Relaxed structures: Fm-3m Al(111) on Pna21 BeSiN2(010)

10 cells of Al(111) on 3 of BeSiN2(010), with [1-21] along [100]; the film is strained by +2.0% and −0.3% in the plane and −0.5% along its normal. The learned potential PET-MAD placed the film on the substrate, for up to three pairs of terminations. DFT then relaxed up to 6 Å on each side of the interface, with the rest of the substrate held and the rest of the film rigid, and the same atoms of each slab alone.

The interface (Al60Be36N72Si36), relaxed in r2SCAN+rVV10:
204
Lattice="0 4.9695 0 -14.0166 0 0 0 0 43.2" pbc="T T F"
N -13.432 2.895 6.864
N -8.76 2.895 6.864
N -4.087 2.895 6.864
N -11.046 4.52 6.93
N -6.373 4.52 6.93
N -1.701 4.52 6.93
Si -11.831 3.055 7.093
Si -7.159 3.055 7.093
Si -2.487 3.055 7.093
Be -9.44 4.339 7.086
Be -4.768 4.339 7.086
Be -0.096 4.339 7.086
Be -14.013 2.042 8.204
Be -9.341 2.042 8.204
Be -4.668 2.042 8.204
N -13.422 0.374 8.304
Si -11.676 0.424 8.276
N -8.75 0.374 8.304
Si -7.004 0.424 8.276
N -4.078 0.374 8.304
Si -2.332 0.424 8.276
N -11.097 2.042 8.253
N -6.425 2.042 8.253
N -1.753 2.042 8.253
Si -14.013 4.543 9.746
Si -9.341 4.543 9.746
Si -4.669 4.543 9.746
N -11.092 4.585 9.721
N -6.42 4.585 9.721
N -1.748 4.585 9.721
N -13.448 2.905 9.756
Be -11.687 2.905 9.777
N -8.776 2.905 9.756
Be -7.014 2.905 9.777
N -4.103 2.905 9.756
Be -2.342 2.905 9.777
N -13.452 0.425 11.149
N -8.78 0.425 11.149
N -4.108 0.425 11.149
Be -11.679 0.41 11.162
Be -7.007 0.41 11.162
Be -2.335 0.41 11.162
Si -14.014 2.063 11.163
N -11.09 2.091 11.18
Si -9.342 2.063 11.163
N -6.418 2.091 11.18
Si -4.669 2.063 11.163
N -1.746 2.091 11.18
N -13.426 2.878 12.581
Si -11.678 2.907 12.598
N -8.754 2.878 12.581
Si -7.006 2.907 12.598
N -4.082 2.878 12.581
Si -2.333 2.907 12.598
N -11.116 4.547 12.616
N -6.444 4.547 12.616
N -1.772 4.547 12.616
Be -14.015 4.559 12.599
Be -9.343 4.559 12.599
Be -4.671 4.559 12.599
N -13.426 0.394 14.049
Si -11.678 0.422 14.032
N -8.754 0.394 14.049
Si -7.006 0.422 14.032
N -4.082 0.394 14.049
Si -2.333 0.422 14.032
Be -14.015 2.075 14.031
N -11.116 2.062 14.014
Be -9.343 2.075 14.031
N -6.444 2.062 14.014
Be -4.671 2.075 14.031
N -1.772 2.062 14.014
N -13.452 2.907 15.485
Be -11.679 2.895 15.469
N -8.78 2.907 15.485
Be -7.007 2.895 15.469
N -4.108 2.907 15.485
Be -2.335 2.895 15.469
Si -14.014 4.548 15.467
Si -9.342 4.548 15.467
Si -4.669 4.548 15.467
N -11.09 4.576 15.45
N -6.418 4.576 15.45
N -1.746 4.576 15.45
N -13.452 0.422 16.884
Be -11.679 0.41 16.9
N -8.78 0.422 16.884
Be -7.007 0.41 16.9
N -4.108 0.422 16.884
Be -2.335 0.41 16.9
Si -14.014 2.063 16.901
N -11.09 2.091 16.919
Si -9.342 2.063 16.901
N -6.418 2.091 16.919
Si -4.669 2.063 16.901
N -1.746 2.091 16.919
N -13.432 2.879 18.33
Si -11.684 2.91 18.335
N -8.755 2.882 18.314
Si -7.006 2.905 18.33
N -4.081 2.873 18.329
Si -2.333 2.904 18.341
N -6.436 4.543 18.343
N -11.117 4.55 18.338
Be -9.342 4.557 18.322
Be -4.664 4.552 18.338
Be -0.004 4.558 18.343
N -1.77 4.547 18.354
Si -11.69 0.436 19.733
Si -7.002 0.422 19.744
N -6.439 2.057 19.736
N -13.435 0.395 19.798
N -8.751 0.396 19.763
N -4.078 0.379 19.8
Si -2.324 0.424 19.765
N -11.125 2.073 19.754
Be -9.353 2.069 19.755
Be -4.675 2.061 19.788
N -1.776 2.07 19.763
Be -0.004 2.08 19.803
N -8.778 2.905 21.174
Be -7.026 2.885 21.194
Si -9.351 4.526 21.157
Si -4.678 4.528 21.219
N -11.087 4.595 21.154
N -6.425 4.562 21.176
N -1.725 4.584 21.204
N -13.442 2.923 21.292
Be -11.682 2.93 21.269
N -4.129 2.899 21.281
Be -2.35 2.902 21.256
Si -13.984 4.556 21.252
Be -7.102 0.503 22.419
Be -11.675 0.638 22.35
Be -2.395 0.572 22.401
N -8.787 0.392 22.566
N -4.066 0.437 22.59
N -13.313 0.478 22.6
N -6.514 2.031 22.581
Si -9.297 2.09 22.643
N -1.769 2.062 22.618
N -11.026 2.115 22.664
Si -4.782 2.061 22.706
Si -0.025 2.085 22.739
Al -7.422 2.506 24.288
Al -2.304 2.538 24.404
Al -9.119 4.768 24.448
Al -11.147 2.8 24.469
Al -3.9 4.939 24.512
Al -12.711 0.113 24.597
Al -13.732 2.657 25.139
Al -4.884 2.521 25.186
Al -6.51 4.921 25.157
Al -1.301 4.962 25.171
Al -10.898 1.027 26.687
Al -8.179 0.986 27.108
Al -9.503 3.472 27.051
Al -2.531 1.035 27.245
Al -13.662 0.947 27.29
Al -6.734 3.367 27.302
Al -12.23 3.496 27.255
Al -3.813 3.53 27.308
Al -5.286 0.932 27.357
Al -1.087 3.414 27.355
Al -12.282 1.795 29.546
Al -9.478 1.795 29.546
Al -6.675 1.795 29.546
Al -3.872 1.795 29.546
Al -1.068 1.795 29.546
Al -13.683 4.28 29.546
Al -10.88 4.28 29.546
Al -8.077 4.28 29.546
Al -5.273 4.28 29.546
Al -2.47 4.28 29.546
Al -12.282 0.139 31.832
Al -9.478 0.139 31.832
Al -6.675 0.139 31.832
Al -3.872 0.139 31.832
Al -1.068 0.139 31.832
Al -13.683 2.623 31.832
Al -10.88 2.623 31.832
Al -8.077 2.623 31.832
Al -5.273 2.623 31.832
Al -2.47 2.623 31.832
Al -13.682 0.985 34.114
Al -10.878 0.985 34.114
Al -8.075 0.985 34.114
Al -5.272 0.985 34.114
Al -2.468 0.985 34.114
Al -12.28 3.47 34.114
Al -9.477 3.47 34.114
Al -6.673 3.47 34.114
Al -3.87 3.47 34.114
Al -1.067 3.47 34.114
Al -12.283 1.826 36.421
Al -9.48 1.826 36.421
Al -6.676 1.826 36.421
Al -3.873 1.826 36.421
Al -1.07 1.826 36.421
Al -13.685 4.311 36.421
Al -10.881 4.311 36.421
Al -8.078 4.311 36.421
Al -5.275 4.311 36.421
Al -2.472 4.311 36.421

The strained slab of Fm-3m Al(111) alone (Al60), relaxed in r2SCAN+rVV10:
60
Lattice="0 4.9695 0 -14.0166 0 0 0 0 25.6" pbc="T T F"
Al -12.349 0.067 7.06
Al -9.546 0.067 7.06
Al -6.742 0.067 7.06
Al -3.939 0.067 7.06
Al -1.136 0.067 7.06
Al -13.751 2.552 7.06
Al -10.947 2.552 7.06
Al -8.144 2.552 7.06
Al -5.341 2.552 7.06
Al -2.538 2.552 7.06
Al -13.751 0.903 9.39
Al -10.948 0.903 9.39
Al -8.144 0.903 9.39
Al -5.341 0.903 9.39
Al -2.538 0.903 9.39
Al -12.349 3.387 9.39
Al -9.546 3.387 9.39
Al -6.743 3.387 9.39
Al -3.939 3.387 9.39
Al -1.136 3.387 9.39
Al -12.349 1.743 11.657
Al -9.546 1.743 11.657
Al -6.743 1.743 11.657
Al -3.939 1.743 11.657
Al -1.136 1.743 11.657
Al -13.751 4.228 11.657
Al -10.947 4.228 11.657
Al -8.144 4.228 11.657
Al -5.341 4.228 11.657
Al -2.538 4.228 11.657
Al -12.349 0.086 13.943
Al -9.546 0.086 13.943
Al -6.743 0.086 13.943
Al -3.939 0.086 13.943
Al -1.136 0.086 13.943
Al -13.751 2.571 13.943
Al -10.947 2.571 13.943
Al -8.144 2.571 13.943
Al -5.341 2.571 13.943
Al -2.538 2.571 13.943
Al -13.749 0.933 16.224
Al -10.946 0.933 16.224
Al -8.143 0.933 16.224
Al -5.339 0.933 16.224
Al -2.536 0.933 16.224
Al -12.348 3.417 16.224
Al -9.544 3.417 16.224
Al -6.741 3.417 16.224
Al -3.938 3.417 16.224
Al -1.134 3.417 16.224
Al -12.351 1.774 18.531
Al -9.547 1.774 18.531
Al -6.744 1.774 18.531
Al -3.941 1.774 18.531
Al -1.137 1.774 18.531
Al -13.752 4.259 18.531
Al -10.949 4.259 18.531
Al -8.146 4.259 18.531
Al -5.342 4.259 18.531
Al -2.539 4.259 18.531

The interface (Al60Be36N72Si36), relaxed in r2SCAN+rVV10:
204
Lattice="0 4.9695 0 -14.0166 0 0 0 0 43.2" pbc="T T F"
N -11.029 2.101 6.907
N -6.357 2.101 6.907
N -1.684 2.101 6.907
N -13.398 0.455 6.971
N -8.725 0.455 6.971
N -4.053 0.455 6.971
Be -9.466 1.942 7.116
Be -4.794 1.942 7.116
Be -0.122 1.942 7.116
Si -11.762 0.672 7.16
Si -7.089 0.672 7.16
Si -2.417 0.672 7.16
Be -11.666 2.931 8.261
Be -6.993 2.931 8.261
Be -2.321 2.931 8.261
Si -14.007 4.538 8.314
Si -9.334 4.538 8.314
Si -4.662 4.538 8.314
N -11.081 4.565 8.303
N -6.409 4.565 8.303
N -1.736 4.565 8.303
N -13.445 2.904 8.352
N -8.773 2.904 8.352
N -4.101 2.904 8.352
N -13.457 0.411 9.762
Be -11.682 0.413 9.82
N -8.784 0.411 9.762
Be -7.01 0.413 9.82
N -4.112 0.411 9.762
Be -2.338 0.413 9.82
Si -14.013 2.058 9.786
N -11.086 2.089 9.799
Si -9.341 2.058 9.786
N -6.414 2.089 9.799
Si -4.669 2.058 9.786
N -1.741 2.089 9.799
N -13.423 2.878 11.193
Si -11.678 2.907 11.207
N -8.751 2.878 11.193
Si -7.006 2.907 11.207
N -4.079 2.878 11.193
Si -2.333 2.907 11.207
N -11.116 4.547 11.225
N -6.444 4.547 11.225
N -1.772 4.547 11.225
Be -14.015 4.559 11.209
Be -9.343 4.559 11.209
Be -4.671 4.559 11.209
Si -11.678 0.422 12.642
Si -7.006 0.422 12.642
Si -2.333 0.422 12.642
Be -14.015 2.075 12.64
N -11.116 2.062 12.624
Be -9.343 2.075 12.64
N -6.444 2.062 12.624
Be -4.671 2.075 12.64
N -1.772 2.062 12.624
N -13.426 0.394 12.659
N -8.754 0.394 12.659
N -4.082 0.394 12.659
N -13.452 2.907 14.095
Be -11.679 2.895 14.078
N -8.78 2.907 14.095
Be -7.007 2.895 14.078
N -4.108 2.907 14.095
Be -2.335 2.895 14.078
Si -14.014 4.548 14.077
Si -9.342 4.548 14.077
Si -4.669 4.548 14.077
N -11.09 4.576 14.06
N -6.418 4.576 14.06
N -1.746 4.576 14.06
N -13.452 0.422 15.493
Be -11.679 0.41 15.51
N -8.78 0.422 15.493
Be -7.007 0.41 15.51
N -4.108 0.422 15.493
Be -2.335 0.41 15.51
Si -14.014 2.063 15.511
N -11.09 2.091 15.528
Si -9.342 2.063 15.511
N -6.418 2.091 15.528
Si -4.669 2.063 15.511
N -1.746 2.091 15.528
N -13.426 2.878 16.929
Si -11.678 2.907 16.946
N -8.754 2.878 16.929
Si -7.006 2.907 16.946
N -4.082 2.878 16.929
Si -2.333 2.907 16.946
Be -14.015 4.559 16.947
Be -9.343 4.559 16.947
Be -4.671 4.559 16.947
N -11.116 4.547 16.964
N -6.444 4.547 16.964
N -1.772 4.547 16.964
N -13.425 0.402 18.39
Si -11.676 0.424 18.384
N -8.754 0.389 18.386
Si -7.004 0.42 18.381
N -4.083 0.395 18.4
Si -2.334 0.426 18.376
Be -14.015 2.077 18.367
N -11.115 2.065 18.37
Be -9.346 2.067 18.375
N -6.447 2.062 18.368
Be -4.676 2.073 18.382
N -1.771 2.066 18.36
N -13.448 2.912 19.813
Be -11.683 2.902 19.835
N -8.792 2.89 19.84
Be -7.008 2.893 19.831
N -4.113 2.899 19.837
Be -2.342 2.907 19.802
Si -9.349 4.532 19.786
Si -4.676 4.541 19.81
Si -14.013 4.552 19.797
N -11.092 4.576 19.802
N -6.422 4.569 19.795
N -1.744 4.583 19.789
N -13.435 0.436 21.225
N -8.773 0.412 21.202
N -4.116 0.414 21.246
N -1.745 2.094 21.234
Si -0.004 2.067 21.219
Be -11.657 0.424 21.321
Be -7.006 0.408 21.273
Be -2.343 0.441 21.256
Si -9.373 2.035 21.25
N -11.114 2.084 21.324
N -6.409 2.07 21.287
Si -4.666 2.052 21.269
Be -9.39 4.433 22.432
Be -4.795 4.476 22.539
Be -0.091 4.523 22.488
N -13.482 2.95 22.61
N -8.743 2.87 22.638
N -4.039 2.932 22.633
Si -2.292 2.99 22.628
N -1.741 4.615 22.622
Si -6.973 2.907 22.717
N -11.01 4.541 22.685
N -6.479 4.558 22.674
Si -11.708 2.956 22.761
Al -7.274 0.021 24.448
Al -1.947 0.201 24.436
Al -8.99 2.256 24.516
Al -0.336 2.519 24.466
Al -10.607 4.921 24.557
Al -3.612 2.494 24.714
Al -13.306 0.078 25.142
Al -6.279 2.411 25.094
Al -4.617 0.054 25.187
Al -11.647 2.345 25.156
Al -8.977 3.964 26.812
Al -1.966 1.508 27.047
Al -7.625 1.501 27.212
Al -0.614 3.989 27.196
Al -10.317 1.487 27.27
Al -13.213 1.597 27.333
Al -4.761 1.601 27.346
Al -3.325 3.994 27.256
Al -11.743 4.056 27.274
Al -6.231 4.067 27.268
Al -11.783 0.729 29.535
Al -8.979 0.729 29.535
Al -6.176 0.729 29.535
Al -3.373 0.729 29.535
Al -0.569 0.729 29.535
Al -13.184 3.214 29.535
Al -10.381 3.214 29.535
Al -7.578 3.214 29.535
Al -4.774 3.214 29.535
Al -1.971 3.214 29.535
Al -11.783 2.386 31.82
Al -8.979 2.386 31.82
Al -6.176 2.386 31.82
Al -3.373 2.386 31.82
Al -0.569 2.386 31.82
Al -13.184 4.87 31.82
Al -10.381 4.87 31.82
Al -7.578 4.87 31.82
Al -4.774 4.87 31.82
Al -1.971 4.87 31.82
Al -13.183 1.539 34.102
Al -10.379 1.539 34.102
Al -7.576 1.539 34.102
Al -4.772 1.539 34.102
Al -1.969 1.539 34.102
Al -11.781 4.024 34.102
Al -8.977 4.024 34.102
Al -6.174 4.024 34.102
Al -3.371 4.024 34.102
Al -0.568 4.024 34.102
Al -11.784 0.698 36.409
Al -8.981 0.698 36.409
Al -6.177 0.698 36.409
Al -3.374 0.698 36.409
Al -0.571 0.698 36.409
Al -13.186 3.183 36.409
Al -10.382 3.183 36.409
Al -7.579 3.183 36.409
Al -4.776 3.183 36.409
Al -1.972 3.183 36.409
